Relaxed surfaces of Ag2HgSnTeS3 (Cm)

Miller indices refer to the conventional cell with roughly a = 8.6 Å, b = 8.4 Å, c = 7.4 Å, beta = 124.7°. A slab's termination, or an adsorbate's site, needn't be the most stable one. Unless it was free, the lattice is the bulk crystal's, which may come from another functional.

A (010) slab (6 Ag, 3 Hg, 9 S, 3 Sn and 3 Te atoms), relaxed in r2SCAN+rVV10 with the first 10 atoms held:
24
Lattice="7.2949 0 0 -2.6131 6.9222 0 0 0 26.314" pbc="T T F"
S 4.623 4.386 11.046
S 2.282 0.925 11.234
Ag 4.642 6.862 11.462
Sn 3.549 0.213 13.157
S 5.78 1.061 13.157
Hg 5.887 3.623 13.157
Te 1.2 4.434 13.157
Ag 4.642 6.862 14.852
S 2.282 0.925 15.08
S 4.623 4.386 15.268
S 4.84 4.514 7.025
Ag 2.688 4.259 7.867
Te 6.435 0.981 8.76
Sn 5.805 3.685 8.993
S 0.758 4.653 9.143
Hg 4.06 0.178 9.623
Ag 2.283 3.432 10.748
Ag 2.283 3.432 15.566
Hg 4.06 0.178 16.691
S 0.758 4.653 17.171
Sn 5.805 3.685 17.321
Te 6.435 0.981 17.554
Ag 2.688 4.259 18.447
S 4.84 4.514 19.289

A (110) slab (12 Ag, 6 Hg, 18 S, 6 Sn and 6 Te atoms), relaxed in r2SCAN+rVV10 with the first 22 atoms held:
48
Lattice="7.266 0 0 2.6813 10.673 0 0 0 30.1609" pbc="T T F"
S 2.183 1.085 11.658
S 7.157 6.421 11.658
Hg 4.58 0.578 12.454
Hg 2.288 5.915 12.454
Te 5.973 2.846 13.069
Te 3.68 8.183 13.069
Ag 1.248 1.983 13.808
Ag 6.221 7.319 13.808
S 2.235 4.236 14.407
S 7.209 9.573 14.407
Sn 4.505 3.852 15.119
Sn 9.479 9.189 15.119
S 0.649 0.524 15.763
S 5.622 5.861 15.763
Ag 3.13 0.228 16.015
Ag 8.104 5.565 16.015
S 4.37 2.246 16.911
S 2.078 7.583 16.911
Hg 6.767 1.74 17.707
Hg 4.475 7.076 17.707
Te 8.16 4.008 18.323
Te 5.867 9.345 18.323
Te 8.352 7.403 7.294
Te 3.601 1.935 7.526
Hg 5.39 10.235 8.162
Ag 2.9 6.306 8.845
S 7.377 3.222 8.881
Ag 5.853 1.331 9.092
S 4.869 8.16 9.191
Sn 7.32 7.884 9.717
Sn 2.232 2.758 9.855
S 3.552 4.69 10.514
S 8.337 9.987 10.488
Ag 6.081 4.299 10.675
Ag 3.571 9.755 10.741
Ag 3.375 2.987 19.158
Ag 8.374 8.314 19.18
S 4.426 5.348 19.641
S 6.623 0.015 19.66
Sn 4.376 10.592 20.332
Sn 6.66 4.696 20.51
Ag 5.289 1.623 21.026
Ag 3.335 7.064 20.988
S 8.05 6.724 21.185
S 2.838 1.752 21.27
Hg 6.195 7.996 21.841
S 4.137 9.03 22.286
S 6.411 3.381 22.378

A (11-1) slab (12 Ag, 6 Hg, 18 S, 6 Sn and 6 Te atoms), relaxed in r2SCAN+rVV10 with the first 22 atoms held:
48
Lattice="7.266 0 0 -2.8917 10.761 0 0 0 30.032" pbc="T T F"
S 3.435 1.801 11.644
S -1.644 7.181 11.644
Hg 2.288 3.962 12.411
Hg 4.475 9.342 12.411
S -0.109 3.294 13.077
S 2.078 8.674 13.077
Ag 4.034 0.207 13.49
Ag -1.045 5.587 13.49
Te 3.68 5.052 14.493
Te -1.399 10.433 14.493
Sn 0.026 1.891 15.032
Sn 2.213 7.271 15.032
S 5.022 1.278 15.561
S -0.057 6.659 15.561
Ag 3.624 3.135 16.511
Ag -1.455 8.516 16.511
S 1.143 2.953 16.854
S 3.33 8.334 16.854
Hg -0.005 5.114 17.621
Hg 2.183 10.494 17.621
S 4.864 4.446 18.288
S -0.215 9.826 18.288
S 1.966 2.343 7.77
S 4.168 7.297 7.805
Hg -0.931 8.22 8.109
Te 5.591 3.815 8.687
Te 1.05 9.72 8.89
Ag 3.798 9.341 9.044
Ag 0.949 4.154 9.116
Sn 2.228 1.072 9.675
Sn 4.405 5.902 9.899
S 0.026 0.342 10.525
S 2.07 5.762 10.561
Ag 5.86 2.472 11.043
Ag 0.695 7.93 10.999
Ag 2.007 1.486 18.68
Ag 3.93 6.743 18.724
Te 6.602 0.828 19.651
Te 1.326 6.255 19.766
Sn 4.885 2.902 20.208
Sn -0.03 8.632 20.402
S 4.8 8.119 20.776
S 2.763 2.185 20.971
Ag 1.048 3.893 21.141
Ag 2.82 9.763 21.392
Hg 5.358 6.01 21.641
S 6.006 3.837 22.221
S 0.75 9.281 22.494

A (110) slab (16 Ag, 8 Hg, 24 S, 8 Sn and 8 Te atoms), relaxed in r2SCAN+rVV10 with the first 24 atoms held:
64
Lattice="7.266 0 0 2.6813 10.673 0 0 0 35.4145" pbc="T T F"
S 2.235 4.236 14.407
S 7.209 9.573 14.407
Sn 4.505 3.852 15.119
Sn 9.479 9.189 15.119
S 0.649 0.524 15.763
S 5.622 5.861 15.763
Ag 3.13 0.228 16.015
Ag 8.104 5.565 16.015
S 4.37 2.246 16.911
S 2.078 7.583 16.911
Hg 6.767 1.74 17.707
Hg 4.475 7.076 17.707
Te 8.16 4.008 18.323
Te 5.867 9.345 18.323
Ag 3.435 3.144 19.061
Ag 8.409 8.481 19.061
S 6.715 0.061 19.661
S 4.422 5.398 19.661
Sn 6.693 5.014 20.373
Sn 4.4 10.351 20.373
S 2.836 1.686 21.017
S 7.809 7.022 21.017
Ag 5.317 1.39 21.269
Ag 3.025 6.726 21.269
Te 8.357 7.458 7.261
Te 3.627 1.93 7.453
Hg 5.403 10.244 8.129
S 7.348 3.215 8.747
Ag 2.907 6.349 8.804
Ag 5.867 1.299 9.083
S 4.866 8.173 9.163
Sn 2.214 2.81 9.728
Sn 7.312 7.88 9.69
S 3.527 4.713 10.469
S 8.277 9.984 10.513
Ag 6.021 4.204 10.565
Ag 3.5 9.735 10.687
S 2.123 1.114 11.491
S 7.186 6.318 11.559
Hg 4.514 0.628 12.463
Hg 2.326 5.971 12.468
Te 5.997 2.865 13.031
Te 3.76 8.233 13.061
Ag 1.318 1.93 13.761
Ag 6.347 7.244 13.75
S 6.473 3.448 22.226
S 4.239 8.755 22.211
Hg 1.599 2.894 22.979
Hg 6.684 8.318 22.981
Te 3.142 5.102 23.558
Te 8.139 10.554 23.691
Ag 3.384 9.482 24.516
Ag 5.595 4.215 24.56
S 6.696 6.538 24.893
S 1.597 1.189 24.967
Sn 3.927 1.113 25.67
Sn 1.663 5.852 25.745
Ag 7.522 2.786 26.334
Ag 5.599 8.223 26.275
S 3.045 7.865 26.473
S 5.08 2.928 26.636
Hg 8.447 9.138 27.121
S 1.404 4.563 27.632
S 6.395 10.18 27.592
